Relaxed structures: I-42d CdSnP2(110) on I-42d ZnSnAs2(110)

1 cell of CdSnP2(110) on 1 of ZnSnAs2(110), with [1-11] along [1-11]; the film is strained by +1.3% and −1.0% in the plane and −0.3% along its normal. The learned potential PET-MAD placed the film on the substrate, for up to three pairs of terminations. DFT then relaxed up to 6 Å on each side of the interface, with the rest of the substrate held and the rest of the film rigid, and the same atoms of each slab alone.

The interface (22 As, 11 Cd, 22 P, 22 Sn and 11 Zn atoms), relaxed in r2SCAN+rVV10:
88
Lattice="7.1687 0 0 -2.3937 6.7572 0 0 0 57.6" pbc="T T F"
As 2.604 0.789 6.724
As 4.857 4.075 6.779
Zn 2.673 3.09 7.442
Sn -2.019 6.585 7.407
Zn 3.506 0.043 8.905
Sn -1.184 3.351 9.031
As 1.245 4.325 8.959
As 5.871 0.737 9.165
As 2.344 0.762 10.993
Sn 2.394 3.385 11.115
Zn -2.385 6.745 11.134
As 4.849 4.293 11.221
As 6.03 0.924 13.081
Sn 3.584 0 13.179
Zn -1.197 3.379 13.179
As 1.136 4.144 13.276
As 4.72 4.144 15.15
Sn 0 0 15.247
Zn 2.388 3.379 15.247
As 2.445 0.924 15.344
As 1.248 4.303 17.218
Zn 3.584 0 17.316
Sn -1.197 3.379 17.316
As 5.917 0.765 17.413
As 2.333 0.765 19.287
Zn 0 0 19.384
Sn 2.388 3.379 19.384
As 4.833 4.303 19.481
As 6.03 0.924 21.355
Sn 3.584 0 21.453
Zn -1.197 3.379 21.453
As 1.136 4.144 21.55
As 4.709 4.148 23.395
Sn 7.166 0.001 23.526
Zn 2.386 3.377 23.512
As 2.444 0.926 23.616
Sn 5.969 3.378 25.542
As 1.24 4.308 25.466
Zn 3.583 0.004 25.585
As 5.919 0.77 25.7
As 2.335 0.763 27.563
Sn 2.402 3.383 27.613
Zn 7.151 0.019 27.701
As 4.821 4.323 27.67
P 6.044 0.736 29.666
P 1.262 4.181 29.703
Sn 1.244 6.689 29.68
Cd -1.123 3.286 29.759
P 2.453 0.755 31.747
Cd 2.45 3.313 31.793
P 4.854 4.175 31.832
Sn -2.321 6.691 31.751
P 6.064 0.793 33.813
Sn -1.132 3.309 33.87
P 1.241 4.136 33.897
Cd 1.253 6.696 33.865
Sn 2.445 3.313 35.946
P 4.824 4.129 35.913
Cd -2.337 6.691 35.944
P 2.47 0.801 35.977
Cd -1.142 3.312 38.03
P 1.271 4.179 37.997
Sn 1.249 6.692 38.028
P 6.022 0.749 38.06
P 2.436 0.75 40.081
Cd 2.445 3.313 40.112
P 4.857 4.179 40.145
Sn -2.336 6.691 40.114
P 6.052 0.801 42.165
Sn -1.139 3.313 42.196
P 1.241 4.128 42.228
Cd 1.245 6.691 42.198
P 4.824 4.129 44.249
P 2.47 0.801 44.313
Sn 2.445 3.313 44.282
Cd -2.337 6.691 44.279
Cd -1.123 3.292 46.329
Sn 1.269 6.694 46.344
P 6.054 0.73 46.398
P 1.293 4.17 46.366
P 2.452 0.774 48.387
P 4.835 4.128 48.472
Sn -2.297 6.648 48.468
Cd 2.39 3.337 48.586
Sn -0.716 3.147 50.089
Cd 1.542 6.399 50.098
P 6.224 0.717 50.609
P 1.376 4.019 50.889

The strained slab of I-42d CdSnP2(110) alone (11 Cd, 22 P and 11 Sn atoms), relaxed in r2SCAN+rVV10:
44
Lattice="7.1687 0 0 -2.3937 6.7572 0 0 0 34.56" pbc="T T F"
P 1.411 4.081 6.484
P 6.146 0.609 6.782
Cd -0.764 3.122 7.293
Sn 1.543 6.332 7.324
Cd 2.394 3.374 8.798
P 2.459 0.798 8.917
Sn -2.296 6.667 8.921
P 4.839 4.149 8.999
P 6.077 0.772 10.991
Sn -1.143 3.288 11.048
P 1.242 4.11 11.028
Cd 1.266 6.685 11.057
P 2.463 0.799 13.143
Sn 2.438 3.311 13.112
P 4.817 4.127 13.08
Cd -2.344 6.69 13.11
P 6.015 0.747 15.227
Cd -1.149 3.31 15.197
P 1.264 4.178 15.163
Sn 1.242 6.69 15.194
P 2.429 0.749 17.247
Cd 2.438 3.311 17.278
P 4.85 4.178 17.311
Sn -2.343 6.69 17.28
P 6.045 0.799 19.331
Sn -1.146 3.311 19.362
P 1.234 4.126 19.394
Cd 1.238 6.689 19.364
Sn 2.438 3.311 21.448
P 4.817 4.127 21.415
Cd -2.344 6.69 21.446
P 2.463 0.799 21.479
Cd -1.13 3.291 23.495
P 1.286 4.168 23.532
Sn 1.262 6.692 23.51
P 6.047 0.728 23.564
P 2.445 0.772 25.553
P 4.828 4.127 25.638
Sn -2.304 6.647 25.634
Cd 2.383 3.335 25.752
Sn -0.723 3.146 27.255
Cd 1.535 6.398 27.264
P 6.217 0.715 27.776
P 1.369 4.018 28.055
